Relaxed surfaces of CuKLa2Mo4O16 (P1)

Miller indices refer to the conventional cell with roughly a = 7.6 Å, b = 7.0 Å, c = 7.6 Å, alpha = 90.0°, beta = 90.0°, gamma = 57.3°. A slab's termination, or an adsorbate's site, needn't be the most stable one. Unless it was free, the lattice is the bulk crystal's, which may come from another functional.

A (100) slab (2 Cu, 2 K, 4 La, 8 Mo and 32 O atoms), relaxed in r2SCAN with the first 21 atoms held:
48
Lattice="6.986 0 0 0.0591 7.6701 0 0 0 28.8114" pbc="T T F"
O 0.441 4.261 12.252
O 3.119 5.28 12.599
Mo 5.587 1.945 12.828
Mo 2.072 3.869 12.839
La 5.539 5.796 12.813
Cu 1.352 7.618 12.949
O 4.616 0.494 13.062
O 0.226 1.576 13.519
O 4.979 3.434 13.575
O 0.757 6.225 14.238
O 1.99 3.494 14.573
O 4.871 6.337 15.139
O 2.563 0.449 15.431
O 5.238 1.472 15.738
Mo 4.187 0.072 16.024
K 4.192 3.912 16.047
Mo 0.732 5.871 16.004
La 0.676 1.984 16.065
O 6.78 4.388 16.224
O 2.3 5.578 16.784
O 0.08 7.308 16.797
O 4.039 5.795 7.901
O 0.539 6.343 8.676
O 5.362 0.512 9.048
O 1.103 1.403 9.239
K 0.085 3.864 9.338
Mo 3.641 5.578 9.535
Mo 6.985 0.032 9.604
O 2.752 4.01 9.63
La 3.402 1.643 9.895
O 2.853 7.054 10.219
O 5.161 5.341 10.445
O 5.561 2.268 11.092
O 0.059 7.306 11.386
O 2.662 2.406 12.011
O 2.597 2.246 17.568
O 4.237 7.331 17.787
Cu 5.648 0.796 18.441
O 6.772 2.397 18.379
O 4.629 4.531 18.759
O 0.384 5.283 18.93
La 2.634 5.792 19.181
Mo 2.749 1.973 19.339
Mo 6.242 3.93 19.28
O 4.441 1.781 19.735
O 1.991 0.408 19.787
O 2.18 3.462 20.113
O 6.213 3.74 20.955

A (11-1) slab (3 Cu, 3 K, 6 La, 12 Mo and 48 O atoms), relaxed in r2SCAN with the first 42 atoms held:
72
Lattice="7.0198 0 0 -2.8845 9.9243 0 0 0 32.3318" pbc="T T F"
O 4.231 8.558 12.002
O 1.008 6.135 12.299
O 5.92 1.233 12.365
O -0.901 4.13 12.801
O 1.235 9.086 12.756
Mo 2.096 4.951 13.045
Mo 6.996 0.025 13.09
O 3.711 5.654 13.278
O 1.591 0.77 13.377
O -0.94 7.771 13.922
O 3.932 2.746 14.047
Mo 5.552 3.474 14.343
Mo 0.643 8.47 14.297
O 1.467 4.41 14.612
O 3.439 9.404 14.639
Cu 2.526 1.677 14.962
O -0.463 2.2 15.042
O 1.587 7.169 15.046
O 0.612 9.88 15.422
O -1.392 4.817 15.503
K 4.17 7.001 15.551
La 0.688 5.473 16.716
La 5.646 0.579 16.778
O 4.287 2.687 16.938
O -0.605 7.602 16.899
O 1.063 0.265 17.235
O 3.091 5.287 17.301
O 1.29 3.215 17.693
O 3.289 8.184 17.738
Mo 4.167 4.078 18.026
Mo -0.733 9.005 17.981
O 0.882 9.708 18.214
O -1.238 4.823 18.314
O 6.135 1.901 18.858
O 1.103 6.8 18.983
Mo 0.698 2.599 19.234
Mo 2.723 7.528 19.279
O -1.362 8.463 19.548
O 3.494 3.534 19.575
Cu -0.303 5.731 19.899
O 1.642 1.299 19.983
O 3.728 6.254 19.978
O 4.83 4.22 7.774
O -0.272 9.304 7.763
O 2.178 3.798 8.634
K -0.085 2.382 8.705
O 4.102 9.084 8.793
Mo 3.795 4.132 9.135
Mo -1.146 9.131 9.204
Cu 3.771 7.39 9.378
O 4.488 2.781 10.111
O 3.939 5.719 10.122
O -0.503 7.716 10.113
O 2.008 0.691 10.203
La 3.513 1.487 11.822
O 2.247 3.587 11.94
La -1.401 6.443 11.866
O 0.641 4.01 20.365
O 2.792 8.897 20.408
K 4.247 1.143 20.562
La 2.777 4.675 21.635
La -2.152 9.54 21.605
O -0.391 1.669 21.931
O 1.616 6.684 21.892
O 5.069 4.152 22.273
O 0.168 9.257 22.304
Mo -0.57 3.168 22.935
Mo 1.477 8.156 22.942
O 1.05 3.925 23.083
O 3.112 8.863 23.113
O 5.988 2.664 24.477
O 0.981 7.626 24.464

A (010) slab (2 Cu, 2 K, 4 La, 8 Mo and 32 O atoms), relaxed in r2SCAN with the first 17 atoms held:
48
Lattice="7.6703 0 0 0.1047 7.639 0 0 0 26.5541" pbc="T T F"
O 3.44 6.065 10.991
Mo 5.787 1.915 11.846
La 1.937 1.97 11.789
La 5.837 5.71 11.833
Mo 1.95 5.747 11.889
O 6.143 0.452 12.839
O 5.506 3.401 12.767
O 2.23 4.24 12.785
O 1.595 7.219 12.865
O 3.457 1.411 13.689
O 4.317 6.257 13.737
O 0.425 2.36 13.85
O 7.357 5.213 13.773
Cu 0.093 0.346 14.055
Mo 3.836 0.032 14.744
K 3.881 3.827 14.785
Mo 7.722 3.832 14.818
O 3.823 5.143 7.944
O 7.405 1.116 7.97
O 4.431 2.452 7.978
O 0.449 6.042 8.139
K 3.865 0.012 8.557
Mo 4.02 3.777 8.973
Cu 1.206 4.589 8.976
Mo 0.116 7.516 9.087
O 2.378 3.402 9.843
O 1.461 0.29 10.111
O 5.35 4.123 10.144
O 6.283 7.273 10.086
O 0.509 5.373 10.929
O 4.284 1.6 10.96
O 7.281 2.196 10.971
O 5.255 0.415 15.774
O 2.506 7.352 15.776
O 6.3 3.514 15.877
O 1.465 4.217 15.866
O 0.438 1.69 16.918
O 4.238 5.498 16.936
O 3.526 2.244 16.978
O 7.32 6.035 16.959
La 5.82 1.868 17.539
La 1.938 5.863 17.52
Mo 1.956 2.009 17.816
Mo 5.785 5.714 17.818
O 1.739 3.496 18.74
O 5.967 4.222 18.745
O 2.122 0.529 18.77
O 5.594 7.19 18.772

A (10-1) slab (3 Cu, 3 K, 6 La, 12 Mo and 48 O atoms), relaxed in r2SCAN with the first 40 atoms held:
72
Lattice="6.986 0 0 2.9017 9.9454 0 0 0 32.3819" pbc="T T F"
O 2.696 9.031 12.34
O 4.675 4.01 12.362
O 4.871 1.274 12.77
O 2.731 6.25 12.773
Mo 0.732 0.36 13.129
Mo 5.646 5.269 13.119
O 7.271 4.542 13.41
O 5.202 9.578 13.536
O 2.622 2.447 14.142
O 7.486 7.41 14.174
Mo 4.246 1.776 14.352
Mo 2.131 6.733 14.369
O 7.066 0.946 14.662
O 5.038 5.925 14.651
O 5.297 3.031 15.037
O 3.178 7.965 15.097
O 4.228 0.354 15.457
O 2.049 5.326 15.452
La 7.721 3.211 15.617
La 5.598 8.221 15.593
K 4.251 4.696 16.848
O 2.774 2.526 16.916
Cu 8.397 9.526 16.873
O 7.802 7.629 16.959
O 6.839 4.945 17.29
O 4.734 9.869 17.311
O 6.875 2.164 17.723
O 4.93 7.133 17.719
Mo 2.803 1.183 18.069
Mo 7.777 6.219 18.079
O 4.429 0.456 18.359
O 2.359 5.492 18.486
O 4.644 3.324 19.124
O 2.681 8.307 19.092
Mo 6.274 2.646 19.319
Mo 4.305 7.635 19.302
O 2.196 1.839 19.6
O 7.125 6.805 19.612
O 7.322 3.879 20.047
O 5.357 8.89 19.987
O 2.428 0.362 7.846
O 7.436 5.381 7.863
O 5.318 6.624 9.243
O 7.375 1.649 9.285
Mo 2.011 0.887 9.393
Mo 6.95 5.901 9.392
O 3.405 1.873 10.017
O 8.256 7.001 10.036
O 6.796 4.43 10.431
O 4.747 9.354 10.426
La 5.653 2.417 10.719
La 3.578 7.312 10.735
K 7.073 8.792 11.822
O 0.808 1.786 12.021
O 5.607 6.636 11.991
Cu 1.73 3.48 12.627
O 6.168 1.274 20.417
O 4.173 6.268 20.403
La 2.755 4.163 20.545
La 7.78 9.123 20.539
O 3.884 0.506 22.226
O 4.414 3.437 22.294
O 1.833 5.449 22.259
O 9.188 8.347 22.259
Cu 4.565 5.103 23.056
Mo 4.571 1.828 23.244
Mo 2.458 6.839 23.221
K 1.443 0.042 23.632
O 6.192 1.492 23.726
O 4.226 6.789 23.651
O 3.542 1.872 24.611
O 8.547 6.964 24.652
